Relaxed crystal structures

PaMnSi2 (Pnma), relaxed in r2SCAN:
{"group": "Pnma", "cell": {"a": 6.978, "b": 3.925, "c": 9.875}, "sites": [["Pa", "4c", 0.1511, 0.25, 0.1302], ["Mn", "4c", 0.4903, 0.25, 0.8972], ["Si", "4c", 0.1548, 0.25, 0.815], ["Si", "4c", 0.2209, 0.25, 0.4259]]}

PaMnSi2 (Cmcm), relaxed in r2SCAN:
{"group": "Cmcm", "cell": {"a": 3.981, "b": 17.224, "c": 3.969}, "sites": [["Pa", "4c", 0, 0.0999, 0.25], ["Mn", "4c", 0, 0.7508, 0.25], ["Si", "4c", 0, 0.4651, 0.25], ["Si", "4c", 0, 0.3293, 0.25]]}
